Relaxed point defects in Zr6N3Al4 (Cmcm)

Each is one defect in a periodic cell, named by the atoms that it adds and removes. Nearby atoms may have rearranged, and its site needn't be the most stable one. Unless it was free, the lattice is the bulk crystal's, which may come from another functional.

One Al vacancy (Al23N18Zr36), relaxed in r2SCAN:
77
Lattice="4.9456 -8.564 0 0 17.1279 0 0 0 14.4136" pbc="T T T"
N 0.036 11.388 0.049
N 1.684 -2.883 0.058
N 0.035 -0.029 0.059
N 3.334 -0.026 0.051
N 3.333 5.68 0.058
N 1.682 8.538 0.051
Zr 3.374 -3.855 1.144
Zr 0.035 1.928 1.143
Zr 1.642 4.709 1.145
Zr 3.304 1.895 1.32
Zr 0.035 7.552 1.318
Zr 1.713 10.458 1.32
Zr 1.728 -0.951 1.404
Zr 3.288 7.612 1.404
Zr 0.036 13.243 1.401
Al 3.41 -2.357 3.603
Al 3.634 0.147 3.603
Al 1.35 1.197 3.603
Al 0.036 3.773 3.603
Al 2.934 3.949 3.603
Al 1.596 6.207 3.603
Al 1.383 8.712 3.603
Al 3.67 9.752 3.603
Al 0.035 11.05 3.603
Al 2.088 12.504 3.603
Al 0.036 15.196 3.603
Zr 1.728 -0.951 5.803
Zr 3.288 7.612 5.803
Zr 0.036 13.243 5.806
Zr 3.304 1.895 5.887
Zr 0.035 7.552 5.889
Zr 1.713 10.458 5.887
Zr 3.374 -3.855 6.062
Zr 0.035 1.928 6.063
Zr 1.642 4.709 6.062
N 1.684 -2.883 7.149
N 0.035 -0.029 7.148
N 3.333 5.68 7.149
N 3.334 -0.026 7.155
N 1.682 8.538 7.155
N 0.036 11.388 7.158
N 3.325 -5.743 7.271
N 1.691 2.82 7.271
N 0.035 5.687 7.273
Zr 0.035 15.192 8.333
Zr 0.035 9.484 8.366
Zr 3.305 -1.888 8.487
Zr 1.71 0.872 8.486
Zr 3.386 3.775 8.489
Zr 1.711 6.676 8.487
Zr 3.306 9.436 8.486
Zr 1.63 12.339 8.489
Zr 0.035 3.777 8.783
Al 2.847 -3.559 10.81
Al 1.393 -1.148 10.81
Al 3.616 0.126 10.81
Al 0.035 1.325 10.81
Al 2.243 2.502 10.81
Al 2.169 5.005 10.81
Al 0.035 6.309 10.81
Al 3.623 7.416 10.81
Al 1.4 8.69 10.81
Al 0.035 11.06 10.81
Al 2.773 11.066 10.81
Al 0.035 13.623 10.81
Zr 0.035 3.777 12.838
Zr 3.305 -1.888 13.133
Zr 1.71 0.872 13.134
Zr 3.386 3.775 13.132
Zr 1.711 6.676 13.133
Zr 3.306 9.436 13.134
Zr 1.63 12.339 13.132
Zr 0.035 9.484 13.255
Zr 0.035 15.192 13.287
N 3.325 -5.743 14.35
N 1.691 2.82 14.35
N 0.035 5.687 14.348
